Relaxed structures from a DFT study of the etch step (*N)3Si(NH2) + HF(g) → (*N)2SiF(NH2) + *NH (HF breaking the Si-N back bond, with a neighbouring group of the surface as the proton's relay) on β-Si3N4(10-10) with 4.5 NH2 and 4.5 NH per nm²

They can include metastable forms, forms that only their symmetry keeps from distorting, and reference structures, such as a clean host or a free molecule. Many lattices were held, and may come from another functional. Learned potentials proposed many of the starting structures, and made any amorphous part.

A slab (1 F, 31 H, 54 N and 36 Si atoms), relaxed in r2SCAN+rVV10 with the first 48 atoms held:
122
Lattice="11.5584 0 0 -1.5723 11.451 0 0 0 22.5" pbc="T T F"
H 10.957 0.417 6
H 8.768 2.325 6
H 6.58 4.234 6
H 4.391 6.142 6
H 2.203 8.051 6
H 0.014 9.96 6
H 4.838 0.961 7.159
H 2.649 2.869 7.159
H 0.461 4.778 7.159
H 9.831 6.686 7.159
H 7.642 8.595 7.159
H 5.454 10.504 7.159
Si 10.872 0.317 7.477
Si 8.683 2.225 7.477
Si 6.495 4.134 7.477
Si 4.306 6.042 7.477
Si 2.118 7.951 7.477
Si -0.071 9.859 7.477
N 5.232 0.477 7.955
N 9.247 0.663 7.975
N 3.044 2.386 7.955
N 7.058 2.571 7.975
N 0.855 4.294 7.955
N 4.87 4.48 7.975
N 10.225 6.203 7.955
N 2.681 6.388 7.975
N 8.037 8.111 7.955
N 0.493 8.297 7.975
N 5.848 10.02 7.955
N 9.863 10.205 7.975
N 0.355 1.511 8.179
N 9.725 3.42 8.179
N 7.536 5.328 8.179
N 5.348 7.237 8.179
N 3.159 9.145 8.179
N 0.971 11.054 8.179
Si 1.998 1.187 8.629
Si -0.191 3.095 8.629
Si 9.18 5.003 8.629
Si 6.991 6.912 8.629
Si 4.803 8.82 8.629
Si 2.614 10.729 8.629
Si 6.138 1.516 8.997
Si 3.95 3.425 8.997
Si 1.761 5.333 8.997
Si -0.427 7.242 8.997
Si 8.943 9.15 8.997
Si 6.754 11.059 8.997
N 7.249 0.597 9.947
N 5.063 2.509 9.946
N 2.873 4.417 9.946
N 0.686 6.324 9.942
N 10.055 8.232 9.946
N 7.865 10.138 9.946
N 2.123 1.266 10.358
N -0.059 3.178 10.357
N 9.317 5.099 10.36
N 7.121 7.005 10.357
N 4.918 8.897 10.353
N 2.735 10.807 10.357
Si 3.237 0.34 11.311
Si 1.051 2.247 11.311
Si 10.42 4.151 11.304
Si 8.216 6.062 11.297
Si 6.034 7.978 11.307
Si 3.849 9.881 11.308
Si 7.367 0.72 11.675
Si 5.179 2.632 11.675
Si 2.992 4.539 11.674
Si 0.814 6.453 11.663
Si 10.173 8.367 11.669
Si 7.978 10.263 11.673
N 2.435 6.115 12.146
N 0.244 8.021 12.136
N 9.613 9.928 12.145
N 9 0.386 12.152
N 6.811 2.292 12.153
N 4.62 4.204 12.156
N 4.133 1.42 12.306
N 1.941 3.332 12.308
N 7.323 5.016 12.333
N -0.247 5.246 12.308
N 6.961 9.033 12.283
N 4.75 10.958 12.3
N 0.153 1.204 12.363
N 9.522 3.114 12.352
N 5.14 6.933 12.353
N 9.174 7.095 12.358
N 2.954 8.842 12.367
N 0.769 10.75 12.37
Si 10.084 1.543 12.849
Si 7.894 3.455 12.842
Si 5.706 5.365 12.849
H 9.857 6.443 12.778
Si 1.327 9.174 12.848
Si -0.861 11.082 12.849
Si 3.52 7.27 12.85
H 4.497 0.977 13.142
H 2.321 2.88 13.132
H 0.144 4.785 13.123
H 5.047 10.561 13.183
H 7.07 8.761 13.256
H 8.413 7.346 13.637
F 7.885 7.441 14.498
N 10.036 1.301 14.555
N 7.867 3.228 14.552
N 5.699 5.128 14.554
N 3.483 7.014 14.554
N 1.268 8.897 14.55
N -0.919 10.813 14.551
H 6.967 3.517 14.936
H 0.35 9.112 14.933
H 9.719 10.992 14.943
H 9.14 1.579 14.95
H 8.583 3.761 15.036
H 4.786 5.309 14.961
H 6.379 5.733 15.01
H 2.589 7.272 14.962
H 10.773 1.768 15.071
H 4.227 7.472 15.069
H 1.96 9.414 15.083
H -0.234 11.333 15.088

A slab (1 F, 31 H, 54 N and 36 Si atoms), relaxed in r2SCAN+rVV10 with the first 48 atoms held:
122
Lattice="11.5584 0 0 -1.5723 11.451 0 0 0 22.5" pbc="T T F"
H 10.957 0.417 6
H 8.768 2.325 6
H 6.58 4.234 6
H 4.391 6.142 6
H 2.203 8.051 6
H 0.014 9.96 6
H 4.838 0.961 7.159
H 2.649 2.869 7.159
H 0.461 4.778 7.159
H 9.831 6.686 7.159
H 7.642 8.595 7.159
H 5.454 10.504 7.159
Si 10.872 0.317 7.477
Si 8.683 2.225 7.477
Si 6.495 4.134 7.477
Si 4.306 6.042 7.477
Si 2.118 7.951 7.477
Si -0.071 9.859 7.477
N 5.232 0.477 7.955
N 9.247 0.663 7.975
N 3.044 2.386 7.955
N 7.058 2.571 7.975
N 0.855 4.294 7.955
N 4.87 4.48 7.975
N 10.225 6.203 7.955
N 2.681 6.388 7.975
N 8.037 8.111 7.955
N 0.493 8.297 7.975
N 5.848 10.02 7.955
N 9.863 10.205 7.975
N 0.355 1.511 8.179
N 9.725 3.42 8.179
N 7.536 5.328 8.179
N 5.348 7.237 8.179
N 3.159 9.145 8.179
N 0.971 11.054 8.179
Si 1.998 1.187 8.629
Si -0.191 3.095 8.629
Si 9.18 5.003 8.629
Si 6.991 6.912 8.629
Si 4.803 8.82 8.629
Si 2.614 10.729 8.629
Si 6.138 1.516 8.997
Si 3.95 3.425 8.997
Si 1.761 5.333 8.997
Si -0.427 7.242 8.997
Si 8.943 9.15 8.997
Si 6.754 11.059 8.997
N 7.257 0.604 9.936
N 5.067 2.513 9.939
N 2.876 4.419 9.942
N 0.684 6.325 9.933
N 10.053 8.231 9.939
N 7.871 10.144 9.942
N 2.114 1.245 10.368
N -0.065 3.167 10.363
N 9.304 5.088 10.366
N 7.098 6.991 10.362
N 4.912 8.895 10.365
N 2.733 10.806 10.366
Si 3.267 0.375 11.325
Si 1.061 2.257 11.321
Si 10.421 4.16 11.315
Si 8.217 6.075 11.315
Si 6.045 7.995 11.328
Si 3.89 9.92 11.319
Si 0.802 6.434 11.648
Si 7.407 0.761 11.654
Si 5.215 2.668 11.659
Si 3.014 4.567 11.663
Si 10.146 8.349 11.66
Si 8.011 10.288 11.667
N 9.041 0.42 12.12
N 6.849 2.335 12.124
N 4.646 4.242 12.134
N 2.45 6.154 12.117
N 0.183 7.953 12.133
N 9.659 9.951 12.134
N 4.172 1.473 12.283
N 1.971 3.351 12.306
N -0.203 5.201 12.32
N 9.092 7.154 12.323
N 6.978 9.07 12.29
N 4.803 11.01 12.262
N 0.189 1.222 12.406
N 9.541 3.131 12.393
N 7.338 5.043 12.39
N 5.145 6.976 12.414
N 3.064 8.961 12.531
N 0.872 10.856 12.537
Si 10.109 1.556 12.859
Si 7.912 3.474 12.861
Si 5.712 5.393 12.866
Si 3.498 7.317 12.862
Si -0.814 11.088 12.87
H 0.282 4.651 13.022
H 2.384 2.873 13.1
H 9.553 6.642 13.07
H 4.387 1.141 13.215
H 0.289 8.011 13.157
H 7.294 8.655 13.158
H 4.919 10.748 13.231
Si 1.917 9.84 13.481
F 2.81 10.853 14.393
N 10.014 1.281 14.565
N 7.84 3.205 14.568
N 5.654 5.124 14.576
N 3.353 6.959 14.553
N 1.066 8.884 14.635
N -0.949 10.838 14.586
H 9.096 1.538 14.925
H 6.925 3.442 14.945
H 2.409 6.788 14.87
H 0.19 9.36 14.895
H 9.654 11.004 14.898
H 4.752 5.405 14.953
H 1.216 0.018 15.12
H 10.71 1.786 15.104
H 8.539 3.719 15.095
H 6.375 5.626 15.084
H 3.836 7.561 15.209
H 1.6 8.687 15.471

A slab (1 F, 31 H, 54 N and 36 Si atoms), relaxed in r2SCAN+rVV10 with the first 48 atoms held:
122
Lattice="11.5584 0 0 -1.5723 11.451 0 0 0 22.5" pbc="T T F"
H 10.957 0.417 6
H 8.768 2.325 6
H 6.58 4.234 6
H 4.391 6.142 6
H 2.203 8.051 6
H 0.014 9.96 6
H 4.838 0.961 7.159
H 2.649 2.869 7.159
H 0.461 4.778 7.159
H 9.831 6.686 7.159
H 7.642 8.595 7.159
H 5.454 10.504 7.159
Si 10.872 0.317 7.477
Si 8.683 2.225 7.477
Si 6.495 4.134 7.477
Si 4.306 6.042 7.477
Si 2.118 7.951 7.477
Si -0.071 9.859 7.477
N 5.232 0.477 7.955
N 9.247 0.663 7.975
N 3.044 2.386 7.955
N 7.058 2.571 7.975
N 0.855 4.294 7.955
N 4.87 4.48 7.975
N 10.225 6.203 7.955
N 2.681 6.388 7.975
N 8.037 8.111 7.955
N 0.493 8.297 7.975
N 5.848 10.02 7.955
N 9.863 10.205 7.975
N 0.355 1.511 8.179
N 9.725 3.42 8.179
N 7.536 5.328 8.179
N 5.348 7.237 8.179
N 3.159 9.145 8.179
N 0.971 11.054 8.179
Si 1.998 1.187 8.629
Si -0.191 3.095 8.629
Si 9.18 5.003 8.629
Si 6.991 6.912 8.629
Si 4.803 8.82 8.629
Si 2.614 10.729 8.629
Si 6.138 1.516 8.997
Si 3.95 3.425 8.997
Si 1.761 5.333 8.997
Si -0.427 7.242 8.997
Si 8.943 9.15 8.997
Si 6.754 11.059 8.997
N 7.258 0.606 9.936
N 5.068 2.515 9.939
N 2.878 4.422 9.941
N 0.684 6.32 9.933
N 10.048 8.228 9.936
N 7.871 10.145 9.943
N 2.117 1.247 10.368
N -0.063 3.168 10.362
N 9.302 5.087 10.366
N 7.098 6.991 10.362
N 4.91 8.894 10.367
N 2.734 10.803 10.368
Si 3.265 0.372 11.325
Si 1.059 2.254 11.32
Si 10.422 4.159 11.313
Si 8.22 6.077 11.315
Si 6.047 7.997 11.327
Si 3.889 9.919 11.324
Si 7.409 0.762 11.654
Si 5.216 2.663 11.658
Si 3.008 4.565 11.66
Si 0.798 6.436 11.65
Si 10.15 8.35 11.657
Si 8.014 10.288 11.668
N 9.041 0.419 12.12
N 6.849 2.336 12.128
N 4.64 4.235 12.136
N 2.449 6.15 12.131
N 0.184 7.954 12.107
N 9.66 9.949 12.14
N 4.172 1.473 12.284
N 1.973 3.345 12.312
N -0.201 5.197 12.318
N 9.093 7.155 12.323
N 6.979 9.07 12.293
N 4.804 11.012 12.263
N 0.187 1.218 12.401
N 9.541 3.129 12.387
N 7.335 5.047 12.392
N 5.145 6.974 12.412
N 0.875 10.86 12.537
N 3.072 8.966 12.551
Si 5.705 5.39 12.847
Si 10.111 1.554 12.857
Si 7.915 3.476 12.862
Si 3.495 7.322 12.869
Si -0.81 11.085 12.879
H 0.278 4.648 13.025
H 2.436 2.828 13.053
H 9.558 6.645 13.068
H 0.337 8.101 13.123
H 7.318 8.637 13.143
H 4.411 1.117 13.202
H 4.929 10.743 13.229
Si 1.919 9.855 13.498
F 2.799 10.895 14.388
N 10.018 1.283 14.563
N 7.865 3.214 14.571
N 5.641 5.085 14.556
N 3.288 7.066 14.572
N 1.059 8.876 14.593
N -0.931 10.857 14.595
H 9.101 1.537 14.927
H 2.836 6.214 14.868
H 9.678 11.032 14.918
H 6.965 3.485 14.958
H 4.715 5.076 14.959
H 0.257 9.313 15.039
H 1.247 0.035 15.117
H 10.717 1.784 15.101
H 8.589 3.712 15.078
H 6.237 5.673 15.127
H 4.03 7.324 15.206
H 1.618 8.248 15.154

A slab (1 F, 31 H, 54 N and 36 Si atoms), relaxed in r2SCAN+rVV10 with the first 48 atoms held:
122
Lattice="11.5584 0 0 -1.5723 11.451 0 0 0 22.5" pbc="T T F"
H 10.957 0.417 6
H 8.768 2.325 6
H 6.58 4.234 6
H 4.391 6.142 6
H 2.203 8.051 6
H 0.014 9.96 6
H 4.838 0.961 7.159
H 2.649 2.869 7.159
H 0.461 4.778 7.159
H 9.831 6.686 7.159
H 7.642 8.595 7.159
H 5.454 10.504 7.159
Si 10.872 0.317 7.477
Si 8.683 2.225 7.477
Si 6.495 4.134 7.477
Si 4.306 6.042 7.477
Si 2.118 7.951 7.477
Si -0.071 9.859 7.477
N 5.232 0.477 7.955
N 9.247 0.663 7.975
N 3.044 2.386 7.955
N 7.058 2.571 7.975
N 0.855 4.294 7.955
N 4.87 4.48 7.975
N 10.225 6.203 7.955
N 2.681 6.388 7.975
N 8.037 8.111 7.955
N 0.493 8.297 7.975
N 5.848 10.02 7.955
N 9.863 10.205 7.975
N 0.355 1.511 8.179
N 9.725 3.42 8.179
N 7.536 5.328 8.179
N 5.348 7.237 8.179
N 3.159 9.145 8.179
N 0.971 11.054 8.179
Si 1.998 1.187 8.629
Si -0.191 3.095 8.629
Si 9.18 5.003 8.629
Si 6.991 6.912 8.629
Si 4.803 8.82 8.629
Si 2.614 10.729 8.629
Si 6.138 1.516 8.997
Si 3.95 3.425 8.997
Si 1.761 5.333 8.997
Si -0.427 7.242 8.997
Si 8.943 9.15 8.997
Si 6.754 11.059 8.997
N 7.261 0.611 9.933
N 5.066 2.511 9.941
N 2.874 4.417 9.946
N 0.684 6.327 9.939
N 10.052 8.228 9.94
N 7.869 10.142 9.941
N 2.103 1.237 10.362
N -0.072 3.157 10.363
N 9.299 5.08 10.368
N 7.097 6.986 10.363
N 4.919 8.896 10.364
N 2.755 10.83 10.362
Si 3.258 0.37 11.316
Si 1.05 2.238 11.322
Si 10.414 4.145 11.317
Si 8.211 6.062 11.315
Si 6.04 7.985 11.325
Si 3.89 9.923 11.31
Si 7.402 0.757 11.654
Si 5.208 2.663 11.661
Si 3.006 4.558 11.67
Si 0.794 6.424 11.658
Si 10.135 8.347 11.66
Si 8.012 10.285 11.665
N 9.032 0.41 12.122
N 6.842 2.327 12.118
N 4.638 4.232 12.148
N 2.44 6.143 12.134
N 9.652 9.946 12.132
N 0.167 7.942 12.152
N 4.177 1.455 12.267
N 1.959 3.34 12.297
N -0.219 5.194 12.322
N 9.072 7.155 12.321
N 6.963 9.07 12.306
N 4.822 10.981 12.302
N 0.188 1.2 12.41
N 9.537 3.115 12.397
N 7.332 5.032 12.392
N 5.135 6.966 12.405
N 3.048 8.957 12.492
N 0.88 10.836 12.509
Si 10.111 1.537 12.868
Si 7.907 3.46 12.862
Si 5.705 5.388 12.871
Si 3.489 7.322 12.859
Si -0.8 11.062 12.892
H 0.254 4.651 13.037
H 5.341 10.419 12.974
H 9.517 6.656 13.086
H 7.369 8.589 13.101
H 2.268 2.933 13.171
H 0.209 8.006 13.168
H 4.15 1.292 13.267
Si 1.968 9.888 13.483
H 3.678 11.251 14.344
F 1.191 8.893 14.483
N 10.029 1.249 14.567
N 7.831 3.189 14.568
N 5.645 5.137 14.582
N 3.358 7.018 14.562
N -0.883 10.758 14.575
N 2.77 10.899 14.626
H 6.92 3.436 14.949
H 2.411 6.95 14.912
H 9.13 1.517 14.961
H 4.747 5.435 14.96
H 9.764 10.917 14.988
H 10.769 1.679 15.11
H 8.539 3.688 15.097
H 6.372 5.634 15.086
H 3.868 7.659 15.16
H -0.166 11.172 15.157
H 2.796 10.572 15.582

A slab (1 F, 31 H, 54 N and 36 Si atoms), relaxed in r2SCAN+rVV10 with the first 48 atoms held:
122
Lattice="11.5584 0 0 -1.5723 11.451 0 0 0 22.5" pbc="T T F"
H 10.957 0.417 6
H 8.768 2.325 6
H 6.58 4.234 6
H 4.391 6.142 6
H 2.203 8.051 6
H 0.014 9.96 6
H 4.838 0.961 7.159
H 2.649 2.869 7.159
H 0.461 4.778 7.159
H 9.831 6.686 7.159
H 7.642 8.595 7.159
H 5.454 10.504 7.159
Si 10.872 0.317 7.477
Si 8.683 2.225 7.477
Si 6.495 4.134 7.477
Si 4.306 6.042 7.477
Si 2.118 7.951 7.477
Si -0.071 9.859 7.477
N 5.232 0.477 7.955
N 9.247 0.663 7.975
N 3.044 2.386 7.955
N 7.058 2.571 7.975
N 0.855 4.294 7.955
N 4.87 4.48 7.975
N 10.225 6.203 7.955
N 2.681 6.388 7.975
N 8.037 8.111 7.955
N 0.493 8.297 7.975
N 5.848 10.02 7.955
N 9.863 10.205 7.975
N 0.355 1.511 8.179
N 9.725 3.42 8.179
N 7.536 5.328 8.179
N 5.348 7.237 8.179
N 3.159 9.145 8.179
N 0.971 11.054 8.179
Si 1.998 1.187 8.629
Si -0.191 3.095 8.629
Si 9.18 5.003 8.629
Si 6.991 6.912 8.629
Si 4.803 8.82 8.629
Si 2.614 10.729 8.629
Si 6.138 1.516 8.997
Si 3.95 3.425 8.997
Si 1.761 5.333 8.997
Si -0.427 7.242 8.997
Si 8.943 9.15 8.997
Si 6.754 11.059 8.997
N 7.263 0.613 9.934
N 5.066 2.513 9.938
N 2.873 4.416 9.945
N 0.683 6.323 9.936
N 10.052 8.227 9.936
N 7.871 10.144 9.944
N 2.1 1.237 10.364
N -0.075 3.155 10.365
N 9.298 5.084 10.367
N 7.095 6.989 10.364
N 4.915 8.898 10.365
N 2.751 10.826 10.363
Si 3.252 0.366 11.318
Si 1.048 2.24 11.326
Si 10.41 4.147 11.316
Si 8.21 6.067 11.316
Si 6.037 7.987 11.327
Si 3.888 9.925 11.312
Si 7.404 0.757 11.656
Si 5.209 2.666 11.657
Si 3.009 4.557 11.668
Si 0.795 6.416 11.652
Si 10.139 8.35 11.653
Si 8.021 10.285 11.67
N 9.034 0.409 12.132
N 6.84 2.328 12.119
N 4.641 4.234 12.145
N 2.441 6.14 12.132
N 0.172 7.936 12.134
N 9.666 9.948 12.133
N 4.176 1.457 12.26
N 1.96 3.341 12.299
N -0.218 5.191 12.324
N 9.079 7.156 12.32
N 6.967 9.07 12.304
N 4.826 10.981 12.302
N 0.182 1.21 12.423
N 9.529 3.121 12.393
N 7.327 5.038 12.392
N 5.126 6.973 12.407
N 3.048 8.963 12.504
N 0.874 10.832 12.511
Si 10.103 1.548 12.871
Si 7.901 3.467 12.862
Si 5.7 5.396 12.873
Si 3.479 7.326 12.865
Si -0.799 11.087 12.912
H 0.266 4.637 13.023
H 5.345 10.417 12.971
H 9.538 6.645 13.069
H 0.228 8 13.148
H 7.352 8.599 13.115
H 4.231 1.232 13.245
H 2.277 2.926 13.167
Si 1.969 9.893 13.486
H 3.737 11.184 14.363
F 1.075 8.946 14.453
N 10.027 1.296 14.576
N 7.816 3.202 14.569
N 5.635 5.162 14.586
N 3.304 7.043 14.565
N -0.86 10.983 14.63
N 2.872 10.75 14.656
H 6.906 3.46 14.946
H 2.37 6.797 14.864
H 9.114 1.52 14.963
H 4.75 5.503 14.96
H -0.521 10.128 15.048
H 9.784 11.219 15.004
H 10.737 1.79 15.107
H 8.527 3.692 15.101
H 6.377 5.65 15.077
H 3.651 7.774 15.178
H 2.389 11.286 15.364

A slab (1 F, 31 H, 54 N and 36 Si atoms), relaxed in r2SCAN+rVV10 with the first 48 atoms held:
122
Lattice="11.5584 0 0 -1.5723 11.451 0 0 0 22.5" pbc="T T F"
H 10.957 0.417 6
H 8.768 2.325 6
H 6.58 4.234 6
H 4.391 6.142 6
H 2.203 8.051 6
H 0.014 9.96 6
H 4.838 0.961 7.159
H 2.649 2.869 7.159
H 0.461 4.778 7.159
H 9.831 6.686 7.159
H 7.642 8.595 7.159
H 5.454 10.504 7.159
Si 10.872 0.317 7.477
Si 8.683 2.225 7.477
Si 6.495 4.134 7.477
Si 4.306 6.042 7.477
Si 2.118 7.951 7.477
Si -0.071 9.859 7.477
N 5.232 0.477 7.955
N 9.247 0.663 7.975
N 3.044 2.386 7.955
N 7.058 2.571 7.975
N 0.855 4.294 7.955
N 4.87 4.48 7.975
N 10.225 6.203 7.955
N 2.681 6.388 7.975
N 8.037 8.111 7.955
N 0.493 8.297 7.975
N 5.848 10.02 7.955
N 9.863 10.205 7.975
N 0.355 1.511 8.179
N 9.725 3.42 8.179
N 7.536 5.328 8.179
N 5.348 7.237 8.179
N 3.159 9.145 8.179
N 0.971 11.054 8.179
Si 1.998 1.187 8.629
Si -0.191 3.095 8.629
Si 9.18 5.003 8.629
Si 6.991 6.912 8.629
Si 4.803 8.82 8.629
Si 2.614 10.729 8.629
Si 6.138 1.516 8.997
Si 3.95 3.425 8.997
Si 1.761 5.333 8.997
Si -0.427 7.242 8.997
Si 8.943 9.15 8.997
Si 6.754 11.059 8.997
N 7.264 0.613 9.936
N 5.066 2.513 9.938
N 2.873 4.415 9.945
N 0.682 6.322 9.938
N 10.052 8.226 9.936
N 7.873 10.144 9.944
N 2.1 1.24 10.363
N -0.08 3.151 10.364
N 9.295 5.083 10.366
N 7.094 6.992 10.363
N 4.915 8.902 10.364
N 2.751 10.832 10.363
Si 3.259 0.38 11.317
Si 1.045 2.239 11.327
Si 10.405 4.142 11.316
Si 8.204 6.063 11.314
Si 6.035 7.99 11.325
Si 3.89 9.932 11.311
Si 7.416 0.761 11.661
Si 5.215 2.671 11.656
Si 3.007 4.556 11.669
Si 0.796 6.413 11.655
Si 10.136 8.334 11.651
Si 8.014 10.291 11.669
N 9.049 0.415 12.137
N 6.843 2.331 12.119
N 4.639 4.237 12.145
N 2.441 6.141 12.136
N 0.172 7.936 12.137
N 9.658 9.928 12.134
N 4.185 1.462 12.26
N 1.958 3.343 12.29
N -0.229 5.195 12.319
N 9.077 7.147 12.325
N 6.967 9.07 12.303
N 4.832 10.983 12.302
N 0.187 1.202 12.424
N 9.522 3.124 12.393
N 7.319 5.039 12.385
N 5.123 6.977 12.404
N 3.04 8.967 12.495
N 0.875 10.859 12.524
Si 10.111 1.572 12.913
Si 7.899 3.472 12.866
Si 5.697 5.4 12.872
Si 3.477 7.332 12.862
Si -0.817 11.07 12.87
H 9.561 6.612 13.042
H 5.347 10.417 12.973
H 0.192 4.676 13.081
H 7.358 8.593 13.108
H 2.195 2.989 13.207
H 0.23 8.003 13.151
H 4.213 1.264 13.252
Si 1.964 9.893 13.486
H 3.739 11.2 14.326
F 1.08 8.957 14.466
N 10.097 1.52 14.621
N 7.819 3.225 14.569
N 5.631 5.172 14.585
N 3.306 7.056 14.564
N 2.895 10.742 14.643
N -1.055 10.841 14.57
H 2.371 6.819 14.868
H -1.203 9.89 14.877
H 10.585 0.711 14.994
H 9.185 1.647 15.044
H 6.925 3.498 14.967
H 4.751 5.526 14.96
H 8.568 3.657 15.099
H 6.382 5.651 15.073
H 3.659 7.79 15.169
H -0.412 11.296 15.206
H 2.472 11.211 15.43

A slab (1 F, 31 H, 54 N and 36 Si atoms), relaxed in r2SCAN+rVV10 with the first 48 atoms held:
122
Lattice="11.5584 0 0 -1.5723 11.451 0 0 0 22.5" pbc="T T F"
H 10.956 0.417 6
H 8.768 2.326 6
H 6.58 4.234 6
H 4.391 6.142 6
H 2.203 8.051 6
H 0.014 9.96 6
H 4.838 0.961 7.159
H 2.649 2.87 7.159
H 0.461 4.778 7.159
H 9.831 6.686 7.159
H 7.642 8.595 7.159
H 5.454 10.504 7.159
Si 10.872 0.317 7.477
Si 8.683 2.225 7.477
Si 6.495 4.134 7.477
Si 4.306 6.042 7.477
Si 2.118 7.951 7.477
Si -0.071 9.859 7.477
N 5.232 0.477 7.956
N 9.247 0.663 7.975
N 3.044 2.386 7.956
N 7.058 2.571 7.975
N 0.855 4.294 7.956
N 4.87 4.48 7.975
N 10.225 6.203 7.956
N 2.681 6.388 7.975
N 8.037 8.111 7.956
N 0.493 8.297 7.975
N 5.848 10.02 7.956
N 9.863 10.205 7.975
N 0.355 1.511 8.179
N 9.725 3.42 8.179
N 7.536 5.328 8.179
N 5.348 7.237 8.179
N 3.159 9.145 8.179
N 0.971 11.054 8.179
Si 1.998 1.186 8.629
Si -0.19 3.095 8.629
Si 9.18 5.004 8.629
Si 6.991 6.912 8.629
Si 4.802 8.82 8.629
Si 2.614 10.729 8.629
Si 6.138 1.516 8.997
Si 3.95 3.425 8.997
Si 1.761 5.333 8.997
Si -0.427 7.242 8.997
Si 8.943 9.15 8.997
Si 6.754 11.059 8.997
N 7.263 0.614 9.935
N 5.067 2.513 9.938
N 2.877 4.417 9.943
N 0.687 6.312 9.928
N 10.04 8.228 9.931
N 7.872 10.148 9.943
N 2.104 1.242 10.368
N -0.07 3.165 10.368
N 9.301 5.088 10.366
N 7.104 6.996 10.368
N 4.917 8.903 10.368
N 2.75 10.828 10.366
Si 3.263 0.38 11.323
Si 1.059 2.256 11.331
Si 10.426 4.17 11.318
Si 8.233 6.084 11.32
Si 6.05 8 11.329
Si 3.898 9.939 11.318
Si 0.812 6.446 11.649
Si 7.417 0.773 11.654
Si 5.22 2.682 11.655
Si 3.019 4.576 11.663
Si 10.163 8.368 11.655
H 0.841 8.728 11.695
Si 8.037 10.302 11.665
N 9.05 0.429 12.128
N 6.858 2.35 12.109
N 4.657 4.255 12.136
N 2.462 6.167 12.114
N 0.227 7.999 12.058
N 9.687 9.972 12.116
N 4.188 1.472 12.261
N 1.968 3.366 12.291
N -0.23 5.256 12.311
N 9.129 7.169 12.312
N 6.981 9.088 12.299
N 4.835 10.999 12.304
N 0.201 1.23 12.44
N 9.553 3.149 12.412
N 7.35 5.068 12.412
N 5.144 6.996 12.425
N 3.041 8.98 12.508
N 0.891 10.829 12.516
Si 10.119 1.567 12.878
Si 7.916 3.486 12.867
Si 5.714 5.412 12.877
Si 3.492 7.341 12.874
Si -0.787 11.099 12.922
H 5.343 10.444 12.989
H 0.138 4.797 13.135
H 7.321 8.648 13.146
H 2.21 3.006 13.206
H 9.489 6.732 13.152
H 4.206 1.277 13.254
Si 1.985 9.908 13.535
H 3.744 11.256 14.347
F 1.105 8.971 14.492
N 10.036 1.304 14.581
N 7.815 3.201 14.569
N 5.629 5.156 14.587
N 3.317 7.049 14.571
N -0.848 10.979 14.636
N 2.909 10.785 14.667
H 6.901 3.452 14.94
H 2.354 6.942 14.867
H 9.12 1.52 14.966
H 4.731 5.47 14.954
H -0.528 10.102 15.025
H 9.8 11.221 15.014
H 10.742 1.793 15.12
H 8.519 3.686 15.116
H 6.354 5.648 15.1
H 3.747 7.741 15.177
H 2.443 11.28 15.415
